Relaxed surfaces of BaV4O10 (P-1)

Miller indices refer to the conventional cell with roughly a = 6.3 Å, b = 7.5 Å, c = 9.1 Å, alpha = 89.9°, beta = 87.7°, gamma = 72.6°. A slab's termination, or an adsorbate's site, needn't be the most stable one. Unless it was free, the lattice is the bulk crystal's, which may come from another functional.

A (001) slab with H2O added as an adsorbate (2 Ba, 2 H, 21 O and 8 V atoms, net moment 4 μB), relaxed in r2SCAN+U with the first 14 atoms held:
33
Lattice="6.1785 0 0 2.1822 7.0646 0 0 0 23.4133" pbc="T T F"
O 6.549 3.818 6.624
O 5.603 0.229 6.673
O 3.049 4.955 6.829
O 5.075 6.178 6.787
O 1.954 1.325 6.94
O 3.986 2.718 6.906
V 5.01 4.325 7.197
V 3.137 6.78 7.225
V 3.808 0.77 7.285
V 2.138 3.281 7.268
O 5.158 4.364 8.803
O 3.944 0.623 8.918
O 1.946 3.378 8.899
O 3.014 6.775 8.867
Ba 7.169 5.502 10.23
Ba 2.001 1.412 10.68
O 6.165 0.157 12.02
O 4.035 2.547 12.041
O 5.219 6.298 11.954
O 1.099 3.529 12.094
V 4.204 2.587 13.647
V 5.36 6.154 13.584
V 6.034 0.132 13.659
V 7.039 3.657 13.726
O 5.181 4.21 13.938
O 7.219 5.62 13.937
O 4.095 0.739 14.079
O 6.112 1.948 14.102
O 3.571 6.688 14.226
O 2.707 3.093 14.284
H 1.833 3.474 16.103
O 7.06 3.65 16.059
H 6.65 2.789 16.204

A (001) slab with H2O added as an adsorbate (2 Ba, 2 H, 21 O and 8 V atoms, net moment 4 μB), relaxed in r2SCAN+U with the first 14 atoms held:
33
Lattice="6.1785 0 0 2.1822 7.0646 0 0 0 23.4133" pbc="T T F"
O 6.549 3.818 6.624
O 5.603 0.229 6.673
O 3.049 4.955 6.829
O 5.075 6.178 6.787
O 1.954 1.325 6.94
O 3.986 2.718 6.906
V 5.01 4.325 7.197
V 3.137 6.78 7.225
V 3.808 0.77 7.285
V 2.138 3.281 7.268
O 5.158 4.364 8.803
O 3.944 0.623 8.918
O 1.946 3.378 8.899
O 3.014 6.775 8.867
Ba 7.153 5.521 10.226
Ba 2.04 1.374 10.689
O 6.187 0.147 12.002
O 1.095 3.525 11.984
O 4.058 2.558 12.084
O 5.249 6.3 12.085
V 6.053 0.148 13.644
V 7.092 3.633 13.613
V 4.214 2.596 13.688
V 5.422 6.149 13.722
O 7.283 5.585 13.929
O 6.175 1.971 14.05
O 5.239 4.173 14.014
O 4.161 0.765 14.127
O 3.564 6.73 14.243
O 2.675 3.108 14.286
H 4.958 5.096 16.109
O 5.329 5.986 16.059
H 4.57 6.569 16.192

A (001) slab with NH3 added as an adsorbate (2 Ba, 3 H, 1 N, 20 O and 8 V atoms, net moment 4 μB), relaxed in r2SCAN+U with the first 14 atoms held:
34
Lattice="6.1785 0 0 2.1822 7.0646 0 0 0 23.4133" pbc="T T F"
O 6.549 3.818 6.624
O 5.603 0.229 6.673
O 3.049 4.955 6.829
O 5.075 6.178 6.787
O 1.954 1.325 6.94
O 3.986 2.718 6.906
V 5.01 4.325 7.197
V 3.137 6.78 7.225
V 3.808 0.77 7.285
V 2.138 3.281 7.268
O 5.158 4.364 8.803
O 3.944 0.623 8.918
O 1.946 3.378 8.899
O 3.014 6.775 8.867
Ba 7.165 5.501 10.227
Ba 1.995 1.423 10.688
O 6.172 0.128 12.026
O 4.05 2.537 12.033
O 5.217 6.294 11.955
O 1.102 3.551 12.112
V 4.21 2.58 13.641
V 5.361 6.149 13.583
V 6.034 0.123 13.665
V 7.04 3.641 13.754
O 5.173 4.207 13.972
O 7.211 5.615 13.974
O 4.108 0.722 14.088
O 6.108 1.936 14.084
O 2.705 3.045 14.264
O 3.571 6.674 14.254
N 7.104 3.731 16.068
H 1.724 4.302 16.315
H 1.093 2.787 16.392
H 6.274 4.097 16.517

A (001) slab with NH3 added as an adsorbate (2 Ba, 3 H, 1 N, 20 O and 8 V atoms, net moment 4 μB), relaxed in r2SCAN+U with the first 14 atoms held:
34
Lattice="6.1785 0 0 2.1822 7.0646 0 0 0 23.4133" pbc="T T F"
O 6.549 3.818 6.624
O 5.603 0.229 6.673
O 3.049 4.955 6.829
O 5.075 6.178 6.787
O 1.954 1.325 6.94
O 3.986 2.718 6.906
V 5.01 4.325 7.197
V 3.137 6.78 7.225
V 3.808 0.77 7.285
V 2.138 3.281 7.268
O 5.158 4.364 8.803
O 3.944 0.623 8.918
O 1.946 3.378 8.899
O 3.014 6.775 8.867
Ba 7.172 5.497 10.223
Ba 2.003 1.422 10.686
O 5.231 6.296 11.949
O 6.181 0.126 12.024
O 4.057 2.544 12.026
O 1.122 3.552 12.111
V 4.219 2.583 13.634
V 5.37 6.152 13.578
V 6.048 0.127 13.661
V 7.057 3.646 13.752
O 5.186 4.21 13.956
O 7.225 5.625 13.978
O 4.109 0.734 14.076
O 6.13 1.936 14.081
O 3.585 6.677 14.246
O 2.724 3.067 14.267
N 7.1 3.711 16.068
H 1.673 4.332 16.339
H 1.155 2.775 16.374
H 6.242 4.005 16.517

A (001) slab with NH3 added as an adsorbate (2 Ba, 3 H, 1 N, 20 O and 8 V atoms, net moment 4 μB), relaxed in r2SCAN+U with the first 14 atoms held:
34
Lattice="6.1785 0 0 2.1822 7.0646 0 0 0 23.4133" pbc="T T F"
O 6.549 3.818 6.624
O 5.603 0.229 6.673
O 3.049 4.955 6.829
O 5.075 6.178 6.787
O 1.954 1.325 6.94
O 3.986 2.718 6.906
V 5.01 4.325 7.197
V 3.137 6.78 7.225
V 3.808 0.77 7.285
V 2.138 3.281 7.268
O 5.158 4.364 8.803
O 3.944 0.623 8.918
O 1.946 3.378 8.899
O 3.014 6.775 8.867
Ba 7.15 5.526 10.222
Ba 2.051 1.367 10.695
O 6.208 0.121 12.004
O 1.147 3.542 11.98
O 4.082 2.529 12.092
O 5.292 6.329 12.124
V 6.084 0.141 13.648
V 7.13 3.633 13.608
V 4.25 2.592 13.693
V 5.448 6.141 13.767
O 6.223 1.97 14.04
O 5.274 4.164 13.995
O 7.316 5.578 13.976
O 4.21 0.772 14.172
O 2.709 3.107 14.298
O 3.581 6.713 14.251
N 5.379 6.07 16.091
H 4.645 5.432 16.37
H 5.135 7.002 16.399
H 6.246 5.793 16.533

A (001) slab (2 Ba, 20 O and 8 V atoms, net moment 4 μB), relaxed in r2SCAN+U with the first 14 atoms held:
30
Lattice="6.1785 0 0 2.1822 7.0646 0 0 0 23.4133" pbc="T T F"
O 6.549 3.818 6.624
O 5.603 0.229 6.673
O 3.049 4.955 6.829
O 5.075 6.178 6.787
O 1.954 1.325 6.94
O 3.986 2.718 6.906
V 5.01 4.325 7.197
V 3.137 6.78 7.225
V 3.808 0.77 7.285
V 2.138 3.281 7.268
O 5.158 4.364 8.803
O 3.944 0.623 8.918
O 1.946 3.378 8.899
O 3.014 6.775 8.867
Ba 7.166 5.516 10.216
Ba 2.01 1.389 10.692
O 6.16 0.134 12.039
O 7.228 3.525 12.01
O 5.231 6.281 11.989
O 4.016 2.545 12.106
V 7.036 3.625 13.64
V 5.366 6.136 13.621
V 6.036 0.127 13.682
V 4.163 2.582 13.712
O 5.187 4.188 14.002
O 7.221 5.581 13.964
O 4.098 0.727 14.12
O 6.123 1.952 14.081
O 3.571 6.678 14.233
O 2.624 3.089 14.285
